Relaxed structures from a DFT study of interstitial Ni at the As core of the 90° Shockley partial in GaAs (F-43m)

They can include metastable forms and reference structures, such as a clean host or a free molecule. Learned potentials proposed many of the starting structures, and made any amorphous part.

The defect in the dipole's cell (As288Ga288Ni), relaxed in r2SCAN:
577
Lattice="19.6274 -19.6999 0.0151 21.968 19.6999 -0.0305 0 0 16.0337" pbc="T T T"
As 22.624 -13.53 0.005
As 10.973 -10.284 0.011
As 17.961 -10.259 0.006
As 24.884 -10.221 0.002
Ga 20.281 -9.438 0.005
As 20.316 -6.98 0.009
As 27.217 -6.964 0.004
Ga 15.696 -6.153 0
Ga 22.633 -6.153 0.008
Ga 29.526 -6.164 0.018
Ga 8.601 -6.126 0.011
As 36.271 -3.818 -0.002
As 8.512 -3.664 0.014
As 15.821 -3.693 -0.001
As 22.742 -3.696 0.013
As 29.614 -3.704 0.03
Ga 3.824 -2.866 0.007
Ga 18.18 -2.877 0.006
Ga 25.056 -2.862 0.015
As 18.507 -0.43 0.006
As 25.298 -0.405 0.024
Ga 1.131 0.421 0.011
Ga 20.827 0.422 -0.004
As 35.431 2.774 -0.002
As 21.124 2.869 0.003
As 28.093 2.872 0.011
As 14.348 3.004 -0.006
Ga 23.454 3.709 0.008
Ga 16.635 3.752 0.001
As 30.572 6.083 0.018
As 16.707 6.185 0.004
As 23.573 6.164 0.001
Ga 32.917 6.915 -0.015
Ga 19.002 6.989 -0.002
Ga 25.902 6.981 0.005
As 12.134 9.429 -0.017
As 19.027 9.434 -0.003
As 25.945 9.442 -0.005
Ga 14.434 10.217 0.018
Ga 21.324 10.263 -0.01
Ga 28.273 10.257 0.003
As 21.292 12.716 -0.017
As 28.251 12.724 -0.013
Ga 16.709 13.452 -0.01
Ga 23.592 13.543 -0.019
Ga 18.883 16.788 -0.021
As 3.475 -0.412 0.066
Ga 7.906 0.418 0.059
Ga 27.597 0.466 0.052
Ga 30.523 3.588 0.056
As 14.416 12.653 0.051
Ga 31.932 -2.919 0.168
Ga 13.884 0.621 0.261
As 32.509 -0.52 0.536
Ga 11.627 0.62 1.317
As 34.751 -0.629 1.767
Ga 12.177 -6.065 1.942
As 12.237 -3.577 1.856
As 10.96 2.94 1.899
Ga 8.701 7.027 1.948
As 16.981 -16.825 1.999
Ga 19.281 -15.985 2.008
As 19.166 -13.533 2.007
As 26.044 -13.494 1.989
Ga 14.459 -12.76 2.009
Ga 21.471 -12.71 2.007
As 14.461 -10.274 2.005
As 21.438 -10.256 2.007
As 28.309 -10.242 1.991
Ga 30.619 -9.488 2
Ga 9.815 -9.408 2.019
Ga 16.794 -9.442 2.013
Ga 23.74 -9.424 2.008
As 30.615 -7.062 2.006
As 16.835 -6.973 2.02
As 23.771 -6.973 2.009
As 9.83 -6.911 2.01
Ga 19.17 -6.159 2.016
Ga 26.078 -6.162 2.005
As 5.036 -3.67 2.019
As 19.291 -3.698 2.026
As 26.169 -3.707 2.006
Ga 35.135 -3.032 2.002
Ga 21.625 -2.863 2.019
Ga 28.472 -2.907 2.012
Ga 14.674 -2.821 1.984
As 28.763 -0.454 1.959
As 21.884 -0.41 2.031
Ga 17.479 0.416 2.034
Ga 24.204 0.443 2.022
Ga 39.332 0.428 1.978
As 4.238 2.878 1.996
As 17.704 2.869 2.007
As 24.594 2.882 2.017
Ga 34.136 3.55 1.987
Ga 20.009 3.698 2.011
Ga 26.964 3.7 2.034
Ga 6.489 3.767 1.96
Ga 13.205 3.829 1.973
As 34.092 6.056 1.984
As 13.264 6.247 2.002
As 20.123 6.152 2.003
As 27.066 6.16 2.015
Ga 29.425 6.937 2.031
Ga 15.572 6.987 2.007
Ga 22.43 6.988 2.005
As 15.584 9.421 2.016
As 22.474 9.445 1.998
As 29.458 9.426 2.006
Ga 17.879 10.232 2.005
Ga 24.787 10.274 1.998
As 17.851 12.674 2.002
As 24.768 12.734 1.989
Ga 20.133 13.518 1.991
Ga 27.085 13.568 1.993
As 20.037 15.968 1.981
Ga 22.31 16.813 1.977
As 22.013 19.272 1.985
Ga 32.9 -6.275 2.09
Ga 7.354 -2.799 2.058
As 15.182 -0.404 2.066
Ga 4.656 0.433 2.059
As 31.685 2.766 2.097
As 32.87 -3.846 2.192
As 7.041 -0.342 2.199
Ga 31.076 0.36 2.32
As 11.747 -0.365 3.65
Ga 35.749 0.404 3.835
Ga 11.18 -2.762 3.914
As 38.13 -0.432 3.909
Ga 27.659 0.402 3.939
Ga 9.853 3.817 3.93
As 9.843 6.246 3.946
As 20.441 -16.821 4.012
Ga 22.728 -15.985 4.016
As 15.675 -13.548 4.008
As 22.616 -13.536 4.012
Ga 17.995 -12.72 4.01
Ga 24.906 -12.71 4.008
As 10.98 -10.272 4.019
As 17.97 -10.26 4.012
As 24.866 -10.265 4.01
Ga 27.161 -9.464 4.001
Ga 13.302 -9.399 4.001
Ga 20.289 -9.439 4.012
As 20.329 -6.982 4.014
As 27.163 -7.032 4.009
As 13.322 -6.908 3.982
Ga 29.472 -6.314 4.01
Ga 15.678 -6.118 4.022
Ga 22.643 -6.149 4.012
Ga 8.677 -6.016 4.021
As 29.466 -3.902 3.998
As 36.266 -3.78 4.017
As 22.761 -3.694 4.013
As 15.77 -3.649 4.035
As 8.702 -3.504 4.026
Ga 3.804 -2.878 4.014
Ga 18.15 -2.855 4.029
Ga 25.077 -2.864 4.009
As 3.473 -0.421 4.018
As 25.341 -0.413 3.999
Ga 1.156 0.428 3.998
As 28.136 2.834 4.031
As 35.419 2.845 3.971
As 14.276 2.88 3.962
As 21.129 2.873 4.018
As 7.571 3.003 3.989
Ga 16.574 3.687 4.005
Ga 23.459 3.716 4.017
Ga 37.752 3.693 3.966
As 16.678 6.138 4.008
As 23.582 6.174 4.01
Ga 32.935 6.932 3.996
Ga 12.134 7.031 4.004
Ga 18.979 6.958 4.006
Ga 25.912 7.003 4.012
As 19.018 9.407 4.003
As 12.129 9.457 4.009
As 25.966 9.469 4.002
Ga 14.442 10.203 4.025
Ga 21.313 10.249 4.002
Ga 28.3 10.301 4.001
As 21.287 12.702 3.994
As 28.31 12.785 3.992
Ga 16.704 13.475 4.007
Ga 23.585 13.533 3.991
As 23.479 15.987 3.983
Ga 18.876 16.815 3.97
As 18.475 -0.408 4.092
Ga 14.046 0.411 4.056
Ga 20.815 0.426 4.06
Ga 30.568 3.601 4.102
As 30.589 6.092 4.057
As 14.432 12.63 4.051
Ga 31.686 -3.033 4.197
Ga 8.065 0.617 4.273
As 31.164 -0.631 4.683
Ga 10.317 0.613 5.344
As 28.888 -0.603 5.793
As 34.834 -0.48 5.872
Ga 39.279 0.419 5.924
As 10.936 2.936 5.912
As 16.963 -16.828 6.007
Ga 19.271 -15.994 6.015
As 19.16 -13.539 6.019
As 26.042 -13.493 6.026
Ga 14.506 -12.71 6.012
Ga 21.466 -12.717 6.019
As 21.432 -10.262 6.019
As 14.485 -10.24 6.003
As 28.31 -10.245 6.006
Ga 30.612 -9.466 6.031
Ga 9.818 -9.403 6.023
Ga 16.815 -9.427 6.015
Ga 23.734 -9.434 6.013
As 16.855 -6.966 6.012
As 23.762 -6.984 6.018
As 30.609 -7.038 6.037
As 9.83 -6.91 6.024
Ga 19.19 -6.152 6.018
Ga 26.068 -6.187 6.017
Ga 12.175 -6.063 6.006
As 5.014 -3.698 6.011
As 19.316 -3.696 6.017
As 26.14 -3.74 6.02
As 12.226 -3.572 6.004
Ga 28.444 -3.006 5.99
Ga 21.654 -2.861 6.022
Ga 35.1 -2.945 5.99
Ga 7.321 -2.823 6.013
As 21.974 -0.414 6.032
Ga 4.493 0.432 6.047
Ga 24.303 0.44 6.022
As 4.233 2.888 6.01
As 17.678 2.866 6.018
As 24.607 2.887 6.017
Ga 13.226 3.731 5.975
Ga 19.996 3.692 6.015
Ga 26.968 3.7 6.006
Ga 34.237 3.677 6.014
Ga 6.496 3.769 6.019
As 20.115 6.148 6.013
As 34.154 6.143 5.998
As 13.251 6.178 5.995
As 27.07 6.164 6.013
Ga 8.705 7.018 5.968
Ga 15.554 6.96 6.012
Ga 22.425 6.983 6.01
Ga 29.415 6.977 6.029
As 15.58 9.396 6.022
As 22.47 9.439 6.006
As 29.454 9.453 6.011
Ga 17.875 10.216 6.005
Ga 24.784 10.264 6.004
As 17.856 12.658 5.996
As 24.76 12.722 5.996
Ga 20.131 13.527 5.993
Ga 27.076 13.546 5.992
As 20.032 15.983 5.976
Ga 22.309 16.826 5.983
As 22.005 19.286 5.963
Ga 32.913 -6.289 6.066
As 32.885 -3.861 6.121
Ga 14.633 -2.79 6.061
As 6.778 -0.405 6.097
Ga 17.297 0.424 6.085
As 31.909 2.813 6.111
As 14.907 -0.336 6.204
Ga 32.592 0.423 6.346
As 10.196 -0.392 7.657
Ga 10.825 -2.787 7.917
Ga 35.948 0.375 7.853
Ga 9.867 3.787 7.932
As 20.432 -16.822 8.023
Ga 22.72 -15.987 8.027
As 15.677 -13.539 8.022
As 22.621 -13.531 8.024
Ga 17.997 -12.712 8.026
Ga 24.902 -12.667 8.019
As 10.982 -10.26 8.031
As 17.97 -10.251 8.024
As 24.88 -10.224 8.02
Ga 13.314 -9.424 8.012
Ga 20.29 -9.431 8.025
Ga 27.184 -9.419 8.01
As 20.33 -6.972 8.027
As 27.21 -6.973 8.022
As 13.355 -6.948 7.99
Ga 29.516 -6.181 8.04
Ga 8.603 -6.126 8.031
Ga 15.703 -6.145 8.019
Ga 22.649 -6.145 8.027
As 36.259 -3.804 7.97
As 8.513 -3.664 8.034
As 15.827 -3.687 8.017
As 22.775 -3.685 8.029
As 29.576 -3.725 8.035
Ga 3.826 -2.865 8.026
Ga 18.187 -2.871 8.024
Ga 25.1 -2.853 8.026
As 18.514 -0.425 8.023
As 25.509 -0.411 7.965
As 38.252 -0.441 7.955
Ga 1.129 0.422 8.03
Ga 20.838 0.423 8.01
Ga 27.917 0.424 7.952
As 35.445 2.813 8
As 7.624 2.892 8.001
As 21.127 2.871 8.018
As 28.18 2.868 7.984
As 14.344 3.006 8.013
Ga 23.459 3.712 8.014
Ga 37.753 3.701 7.996
Ga 16.63 3.756 8.02
As 30.595 6.118 8.021
As 9.836 6.219 7.968
As 16.703 6.189 8.022
As 23.574 6.166 8.015
Ga 32.94 6.948 8.006
Ga 12.133 7 7.999
Ga 18.999 6.991 8.016
Ga 25.904 6.982 8.014
As 12.13 9.431 8.011
As 19.027 9.434 8.014
As 25.946 9.442 8.011
Ga 14.439 10.194 8.025
Ga 21.322 10.266 8.008
Ga 28.273 10.261 8.018
As 14.426 12.622 8.046
As 21.292 12.719 8
As 28.252 12.726 8.005
Ga 16.705 13.457 7.989
Ga 23.593 13.546 8
As 23.492 16.001 7.989
Ga 18.874 16.795 7.979
As 3.475 -0.412 8.085
Ga 7.907 0.418 8.082
Ga 30.586 3.637 8.057
Ga 31.901 -3.022 8.179
Ga 13.878 0.624 8.282
As 32.469 -0.629 8.587
Ga 11.625 0.62 9.341
As 34.745 -0.636 9.716
As 12.238 -3.577 9.875
As 10.959 2.94 9.919
As 16.977 -16.827 10.023
Ga 19.279 -15.986 10.03
As 19.165 -13.533 10.028
As 26.044 -13.491 10.008
Ga 14.464 -12.757 10.028
Ga 21.471 -12.708 10.027
As 14.465 -10.272 10.024
As 21.442 -10.252 10.027
As 28.306 -10.238 10.012
Ga 30.61 -9.475 10.028
Ga 9.818 -9.407 10.043
Ga 16.798 -9.44 10.031
Ga 23.745 -9.418 10.028
As 16.841 -6.97 10.037
As 23.783 -6.966 10.03
As 30.608 -7.045 10.04
As 9.831 -6.911 10.031
Ga 19.178 -6.155 10.032
Ga 12.178 -6.064 9.962
Ga 26.091 -6.148 10.028
As 5.035 -3.67 10.038
As 19.305 -3.694 10.039
As 26.199 -3.692 10.031
Ga 35.134 -3.052 9.984
Ga 21.645 -2.858 10.028
Ga 28.511 -2.891 10.048
Ga 14.676 -2.82 10
As 21.951 -0.409 10.009
As 28.847 -0.439 10.028
Ga 17.478 0.419 10.047
Ga 24.305 0.432 9.96
Ga 39.295 0.422 9.979
As 4.238 2.88 10.015
As 17.703 2.872 10.023
As 24.617 2.878 10.006
Ga 34.144 3.554 10.004
Ga 20.009 3.701 10.023
Ga 26.989 3.682 10.006
Ga 6.488 3.77 9.979
Ga 13.203 3.83 9.993
As 27.076 6.149 10.011
As 34.099 6.059 10.002
As 13.264 6.247 10.022
As 20.122 6.154 10.02
Ga 29.429 6.943 10.038
Ga 8.7 7.03 9.969
Ga 15.571 6.989 10.028
Ga 22.431 6.989 10.019
As 15.582 9.421 10.037
As 22.473 9.446 10.014
As 29.459 9.43 10.02
Ga 17.875 10.237 10.017
Ga 24.787 10.273 10.014
As 17.845 12.679 10.007
As 24.767 12.733 10.007
Ga 20.128 13.522 10.003
Ga 27.085 13.567 10.012
As 20.026 15.973 9.986
Ga 22.301 16.816 9.989
As 21.988 19.273 9.991
Ga 32.918 -6.336 10.087
Ga 7.353 -2.798 10.078
As 15.184 -0.403 10.081
Ga 4.655 0.433 10.078
As 31.693 2.814 10.099
As 32.904 -3.931 10.168
As 7.04 -0.341 10.219
Ga 31.141 0.421 10.327
As 11.752 -0.366 11.669
Ga 11.181 -2.762 11.932
As 38.118 -0.444 11.923
Ga 35.704 0.334 11.905
Ga 27.626 0.451 11.945
Ga 9.852 3.819 11.949
As 20.441 -16.82 12.03
Ga 22.729 -15.98 12.034
As 15.659 -13.571 12.028
As 22.623 -13.529 12.031
Ga 17.982 -12.732 12.031
Ga 24.913 -12.695 12.026
As 10.979 -10.289 12.041
As 17.964 -10.27 12.03
As 24.883 -10.244 12.029
Ga 13.298 -9.409 12.021
Ga 20.285 -9.443 12.03
Ga 27.18 -9.425 12.021
As 20.328 -6.984 12.031
As 27.2 -6.981 12.034
As 13.322 -6.915 12
Ga 29.508 -6.202 12.045
Ga 15.676 -6.121 12.038
Ga 22.643 -6.148 12.03
Ga 8.676 -6.017 12.04
As 36.264 -3.784 12.018
As 15.772 -3.651 12.049
As 22.767 -3.693 12.03
As 8.701 -3.504 12.044
Ga 3.796 -2.878 12.03
Ga 18.153 -2.856 12.037
Ga 25.086 -2.864 12.029
As 3.462 -0.421 12.03
As 25.326 -0.408 12
Ga 1.142 0.426 12.007
Ga 20.842 0.422 12.04
As 35.392 2.786 11.988
As 14.279 2.879 11.979
As 21.137 2.871 12.022
As 28.114 2.865 12.041
As 7.571 3.004 12.006
Ga 16.576 3.69 12.022
Ga 23.469 3.706 12.015
Ga 37.725 3.666 11.992
As 16.678 6.142 12.029
As 9.843 6.248 11.964
As 23.587 6.166 12.017
Ga 32.93 6.909 12.022
Ga 12.134 7.034 12.023
Ga 18.979 6.962 12.023
Ga 25.918 6.99 12.016
As 19.014 9.412 12.019
As 12.13 9.46 12.027
As 25.967 9.459 12.013
Ga 21.311 10.25 12.017
Ga 28.3 10.296 12.019
As 21.281 12.704 12.009
As 28.309 12.781 12.009
Ga 16.703 13.476 12.015
Ga 23.58 13.532 12.007
As 23.47 15.987 11.996
Ga 18.874 16.81 11.983
As 29.569 -3.757 12.053
As 18.494 -0.41 12.09
Ga 14.049 0.409 12.071
Ga 30.545 3.611 12.124
As 30.577 6.097 12.069
Ga 14.444 10.204 12.05
As 14.432 12.628 12.079
Ga 31.856 -2.956 12.157
As 32.299 -0.549 12.226
Ga 8.066 0.618 12.293
Ga 10.315 0.613 13.355
Ga 30.7 0.135 13.881
Ga 39.273 0.407 13.941
As 10.938 2.935 13.928
As 16.954 -16.839 14.026
Ga 19.263 -16 14.031
As 19.157 -13.544 14.036
As 26.045 -13.488 14.042
Ga 14.459 -12.768 14.031
Ga 21.464 -12.718 14.036
As 14.461 -10.282 14.02
As 21.433 -10.262 14.036
As 28.314 -10.235 14.022
Ga 16.795 -9.452 14.031
Ga 30.614 -9.451 14.043
Ga 9.816 -9.412 14.041
Ga 23.735 -9.429 14.03
As 16.842 -6.985 14.027
As 23.762 -6.98 14.037
As 9.829 -6.916 14.041
Ga 19.177 -6.164 14.032
Ga 26.067 -6.173 14.038
Ga 12.173 -6.067 14.023
As 5.01 -3.7 14.025
As 19.304 -3.705 14.03
As 26.146 -3.727 14.049
As 12.227 -3.575 14.02
Ga 35.153 -2.976 14.035
Ga 21.64 -2.869 14.032
Ga 7.317 -2.821 14.028
As 28.467 -0.51 14.041
As 34.91 -0.547 14.011
As 21.944 -0.419 14.036
Ga 24.258 0.445 14.025
As 4.234 2.888 14.025
As 17.685 2.864 14.031
As 24.59 2.886 14.032
Ga 34.161 3.511 14.03
Ga 13.228 3.729 13.99
Ga 20.004 3.688 14.025
Ga 26.943 3.707 14.035
Ga 6.496 3.773 14.035
As 34.1 6.033 14.021
As 20.118 6.145 14.026
As 13.254 6.176 14.01
As 27.061 6.167 14.031
Ga 8.707 7.026 13.983
Ga 15.554 6.966 14.034
Ga 22.43 6.976 14.022
As 22.47 9.434 14.019
As 29.451 9.445 14.03
Ga 17.874 10.222 14.023
Ga 24.785 10.258 14.017
As 17.849 12.664 14.015
As 24.758 12.717 14.009
Ga 20.127 13.525 14.011
Ga 27.073 13.543 14.007
As 20.025 15.979 13.996
Ga 22.302 16.824 13.999
As 22.003 19.284 13.978
As 30.619 -7.018 14.052
Ga 32.918 -6.258 14.094
Ga 28.455 -2.973 14.055
Ga 14.635 -2.792 14.075
As 6.772 -0.404 14.11
Ga 4.487 0.43 14.06
Ga 17.312 0.421 14.091
As 31.736 2.653 14.138
Ga 29.41 6.966 14.054
As 15.578 9.404 14.05
As 32.91 -3.832 14.155
As 14.918 -0.338 14.216
Ni 32.84 0.413 14.455
As 10.197 -0.391 15.668
Ga 10.824 -2.786 15.93
Ga 9.868 3.787 15.946
As 20.433 -16.824 16.037
Ga 22.721 -15.987 16.041
As 15.667 -13.551 16.037
Ga 17.987 -12.72 16.039
Ga 24.904 -12.664 16.034
Ga 13.303 -9.44 16.026
Ga 27.188 -9.412 16.026
As 13.349 -6.96 16.005
As 38.303 -0.45 15.999
Ga 36.003 0.348 15.964
As 7.625 2.893 16.015
Ga 37.733 3.691 16.008
As 9.838 6.22 15.981
Ga 12.136 6.998 16.01
As 23.49 15.999 16.004
